Relaxed surfaces of CrNiP (Pnma)

Miller indices refer to the conventional cell with roughly a = 5.8 Å, b = 3.5 Å, c = 6.8 Å. A slab's termination, or an adsorbate's site, needn't be the most stable one. Unless it was free, the lattice is the bulk crystal's, which may come from another functional.

A (210) slab with N added as an adsorbate (16 Cr, 1 N, 16 Ni and 16 P atoms, net moment 48.1 μB), relaxed in r2SCAN with the first 26 atoms held:
49
Lattice="6.795 0 0 0 9.2099 0 0 0 22.2984" pbc="T T F"
P 0.884 0.293 5.893
P 2.513 4.898 5.893
Cr 2.182 2.447 6.11
Cr 1.215 7.052 6.11
Ni 0.455 4.465 6.559
Ni 2.942 9.069 6.559
Ni 6.409 1.961 6.663
Ni 3.783 6.566 6.663
Cr 4.565 4.023 6.912
Cr 5.627 8.628 6.912
P 4.276 1.566 6.954
P 5.916 6.171 6.954
P 0.845 2.993 8.163
P 2.553 7.598 8.163
Cr 1.176 0.535 8.387
Cr 2.221 5.14 8.387
Ni 2.988 2.518 8.676
Ni 0.409 7.123 8.676
Ni 3.848 0.129 8.857
Ni 6.345 4.734 8.857
Cr 5.604 2.136 9.198
Cr 4.589 6.741 9.198
P 4.239 4.27 9.371
P 5.954 8.875 9.371
P 2.556 1.107 10.428
P 0.841 5.712 10.428
Cr 1.178 3.239 10.604
Cr 2.217 7.846 10.588
Ni 2.948 5.255 10.926
Ni 0.466 0.646 10.956
Ni 3.8 2.845 11.128
Ni 6.402 7.466 11.118
Cr 4.573 0.23 11.394
Cr 5.616 4.83 11.415
P 5.934 2.37 11.649
P 4.27 6.991 11.612
P 2.477 3.883 12.758
Cr 1.162 5.979 12.877
P 0.9 8.422 12.853
Cr 2.234 1.39 13.045
Ni 0.368 3.429 13.138
Ni 3.037 8.013 13.106
Ni 6.309 0.894 13.235
Ni 3.849 5.542 13.224
Cr 4.537 2.973 13.664
Cr 5.628 7.484 13.704
P 5.904 5.085 13.916
P 4.379 0.268 14.022
N 3.498 1.611 14.494

A (210) slab (16 Cr, 16 Ni and 16 P atoms, net moment 49 μB), relaxed in r2SCAN with the first 26 atoms held:
48
Lattice="6.795 0 0 0 9.2099 0 0 0 22.2984" pbc="T T F"
P 0.884 0.293 5.893
P 2.513 4.898 5.893
Cr 2.182 2.447 6.11
Cr 1.215 7.052 6.11
Ni 0.455 4.465 6.559
Ni 2.942 9.069 6.559
Ni 6.409 1.961 6.663
Ni 3.783 6.566 6.663
Cr 4.565 4.023 6.912
Cr 5.627 8.628 6.912
P 4.276 1.566 6.954
P 5.916 6.171 6.954
P 0.845 2.993 8.163
P 2.553 7.598 8.163
Cr 1.176 0.535 8.387
Cr 2.221 5.14 8.387
Ni 2.988 2.518 8.676
Ni 0.409 7.123 8.676
Ni 3.848 0.129 8.857
Ni 6.345 4.734 8.857
Cr 5.604 2.136 9.198
Cr 4.589 6.741 9.198
P 4.239 4.27 9.371
P 5.954 8.875 9.371
P 2.556 1.107 10.428
P 0.841 5.712 10.428
Cr 1.19 3.24 10.601
Cr 2.207 7.847 10.601
Ni 0.453 0.643 10.943
Ni 2.948 5.245 10.943
Ni 3.806 2.854 11.124
Ni 6.386 7.464 11.121
Cr 4.573 0.237 11.413
Cr 5.619 4.842 11.413
P 5.95 2.383 11.636
P 4.243 6.989 11.634
P 2.518 3.812 12.846
P 0.878 8.416 12.845
Cr 2.226 1.35 12.896
Cr 1.169 5.959 12.887
Ni 0.386 3.415 13.135
Ni 3.01 8.018 13.134
Ni 6.34 0.913 13.241
Ni 3.853 5.519 13.242
Cr 4.611 2.932 13.684
Cr 5.579 7.537 13.689
P 4.284 0.475 13.908
P 5.911 5.084 13.905
